Relaxed structures from a DFT study of the gas-phase silylation TiCl4 + Si2Cl6 → Ti(SiCl3)Cl3 + SiCl4

They can include metastable forms and fragments. Learned potentials proposed many of the starting structures.

A free molecule (6 Cl, 1 Si and 1 Ti atoms, singlet), relaxed in ωB97X-D3(BJ):
8
pbc="F F F"
Ti 0.39 1.28 0.473
Cl 1.217 0.603 2.35
Cl 1.738 1.74 -1.152
Cl -1.586 2.153 0.462
Cl 1.33 -2.187 -0.504
Si -0.296 -0.974 -0.36
Cl -1.634 -1.812 0.923
Cl -1.159 -0.804 -2.194
